Relaxed structures: Hg0.5625Zn0.3125Cd0.125S0.125Se0.875/Hg0.1875Cd0.8125S0.8125Te0.1875 on InP(110)

Each layer is strained to the substrate's lattice, and an alloy is one quasirandom cell.

Bulk Hg0.5625Zn0.3125Cd0.125S0.125Se0.875, strained in its (110) plane (2 Cd, 9 Hg, 2 S, 14 Se and 5 Zn atoms), relaxed in r2SCAN+rVV10:
32
Lattice="8.3226 0 0 0 11.77 0 0 0 8.5254" pbc="T T T"
Se 1.949 4.613 1.037
Zn 8.284 6.053 0.999
Se 6.365 4.55 1.105
Cd 4.179 5.975 1.063
Se 6.124 10.127 1.06
Zn 4.196 11.658 1.099
Hg 8.231 11.708 1.068
Se 2.165 10.291 1.213
Se 4.225 1.35 3.08
Hg 2.141 2.991 3.13
Se 8.318 7.454 3.051
Se 8.305 1.476 3.197
Se 4.162 7.547 3.158
Zn 2.059 8.808 3.157
Zn 6.263 8.814 3.161
Cd 6.234 3.051 3.264
Se 2.059 10.092 5.222
Se 2.07 4.451 5.342
S 6.238 4.454 5.347
Hg 4.202 5.992 5.267
Hg 8.266 6.049 5.338
Se 6.275 9.969 5.347
Hg 4.204 11.647 5.316
Hg 8.278 11.674 5.284
Se 8.309 1.417 7.43
Hg 2.144 2.933 7.515
Hg 6.214 3.037 7.46
Se 4.278 7.451 7.452
Hg 2.001 8.822 7.548
Zn 6.32 8.754 7.517
Se 4.203 1.283 7.593
S 8.194 7.367 7.588

Bulk Hg0.1875Cd0.8125S0.8125Te0.1875, strained in its (110) plane (13 Cd, 3 Hg, 13 S and 3 Te atoms), relaxed in r2SCAN+rVV10:
32
Lattice="8.3226 0 0 0 11.77 0 0 0 8.6386" pbc="T T T"
Hg 4.177 6.112 1.05
Hg 4.154 0.122 1.079
Te 2.083 4.331 1.126
S 2.157 10.257 1.142
S 6.19 10.288 1.14
S 6.143 4.385 1.156
Hg 0.033 11.698 1.193
Cd 8.139 5.913 1.261
Cd 6.221 2.929 3.246
Cd 2.114 8.805 3.239
Cd 6.225 8.851 3.23
S 4.206 1.395 3.291
S 8.28 1.405 3.291
S 4.191 7.371 3.274
S 8.31 7.395 3.293
Cd 2.095 2.757 3.403
Cd 8.311 11.561 5.242
S 2.15 4.423 5.318
Cd 8.316 5.771 5.258
S 6.18 10.237 5.347
S 2.149 10.256 5.347
Cd 4.187 0.003 5.398
S 6.19 4.383 5.355
Cd 4.192 5.96 5.383
Cd 2.227 2.964 7.364
S 4.221 1.421 7.515
Te 8.284 1.396 7.499
Te 8.32 7.35 7.544
S 4.2 7.407 7.498
Cd 6.123 3.139 7.588
Cd 2.216 8.998 7.568
Cd 6.146 9.039 7.578

A superlattice of the two layers (30 Cd, 24 Hg, 30 S, 28 Se, 6 Te and 10 Zn atoms), relaxed in r2SCAN:
128
Lattice="8.3226 0 0 0 11.77 0 0 0 34.328" pbc="T T T"
Cd 4.178 6.135 0.918
Zn 4.188 0.081 1.025
Se 2.035 4.6 1.068
Se 6.287 4.555 1.054
Se 2.269 10.296 1.127
Hg 0.002 11.674 1.102
Zn 8.301 5.919 1.177
Se 6.081 10.276 1.169
Se 4.225 1.382 3.1
Se 0.006 7.489 3.073
Se 4.183 7.553 3.119
Zn 2.1 8.847 3.107
Se 8.31 1.498 3.208
Hg 2.154 3.002 3.172
Cd 6.228 3.078 3.231
Zn 6.257 8.858 3.173
Hg 4.205 5.992 5.233
Se 2.052 10.095 5.2
S 6.254 4.474 5.331
Hg 4.195 11.631 5.295
Hg 8.283 11.701 5.299
Se 2.055 4.49 5.355
Hg 8.259 6.102 5.366
Se 6.284 9.989 5.364
Hg 6.233 3.061 7.449
Se 4.284 7.449 7.442
Se 8.313 1.424 7.461
Hg 2.15 2.937 7.503
Hg 2.021 8.832 7.547
Zn 6.313 8.774 7.524
Se 4.214 1.303 7.552
S 8.193 7.403 7.604
Se 1.948 4.636 9.534
Zn 8.278 6.06 9.519
Se 6.358 4.563 9.638
Cd 4.176 6.004 9.609
Se 6.113 10.149 9.587
Zn 4.192 11.683 9.577
Hg 8.227 11.721 9.639
Se 2.17 10.307 9.741
Se 4.227 1.404 11.535
Se 8.315 7.49 11.542
Hg 2.137 3.024 11.624
Se 4.15 7.53 11.739
Zn 2.067 8.83 11.697
Zn 6.237 8.813 11.669
Se 8.306 1.497 11.766
Cd 6.242 3.092 11.827
Hg 4.189 11.645 13.7
Se 2.057 4.502 13.824
Hg 8.249 6.103 13.816
Se 6.247 9.982 13.839
Se 2.051 10.097 13.777
Hg 8.257 11.676 13.845
S 6.239 4.49 13.924
Hg 4.199 6.041 13.935
Se 4.256 1.34 15.93
Hg 2.12 2.854 15.88
Se 8.262 1.378 16.019
S 8.162 7.47 16.011
Hg 6.251 3.125 16.074
Se 4.302 7.494 16.126
Hg 2.008 8.854 16.138
Zn 6.313 8.879 16.059
Cd 8.138 6.08 18.116
S 6.263 10.124 18.05
Hg 4.196 11.676 18.142
Te 2.002 4.379 18.183
Hg 8.293 11.699 18.222
S 6.258 4.387 18.273
Hg 4.234 5.958 18.27
S 2.075 10.233 18.274
S 4.203 1.348 20.293
S 8.28 1.377 20.324
Cd 6.222 2.884 20.333
S 8.298 7.359 20.302
Cd 6.227 8.825 20.258
Cd 2.099 2.735 20.418
S 4.178 7.369 20.402
Cd 2.085 8.773 20.362
Cd 8.312 5.727 22.261
Cd 8.306 11.55 22.284
Cd 4.186 0.019 22.45
S 2.145 4.37 22.371
S 6.179 4.353 22.419
S 6.173 10.23 22.368
S 2.148 10.262 22.429
Cd 4.175 5.92 22.471
Te 8.275 1.384 24.539
Cd 2.219 2.949 24.45
S 4.21 1.396 24.596
Cd 6.111 3.111 24.65
Te 8.319 7.303 24.569
S 4.195 7.396 24.555
Cd 2.201 8.97 24.623
Cd 6.156 9.012 24.598
Hg 4.166 6.087 26.722
Hg 4.158 0.074 26.805
S 6.143 4.378 26.837
S 2.146 10.233 26.826
S 6.195 10.248 26.816
Te 2.076 4.307 26.859
Hg 0.026 11.669 26.855
Cd 8.14 5.909 26.96
S 8.28 1.388 28.94
Cd 6.217 2.894 28.898
S 4.191 7.374 28.927
Cd 2.1 8.784 28.921
Cd 6.228 8.855 28.943
S 4.209 1.354 29.026
S 8.3 7.369 29.016
Cd 2.101 2.722 29.144
Cd 8.308 11.574 30.906
S 6.192 4.345 31.001
Cd 0.005 5.728 30.983
Cd 4.177 5.888 30.962
S 2.146 10.275 30.995
S 2.153 4.355 31.08
S 6.178 10.254 31.062
Cd 4.177 0.032 31.196
S 4.161 7.359 33.048
Te 0.023 1.437 33.141
Cd 6.116 3.054 33.204
Cd 6.136 8.927 33.219
Cd 2.203 8.965 33.162
Cd 2.245 3.065 33.273
Te 0.02 7.283 33.29
S 4.178 1.381 33.386
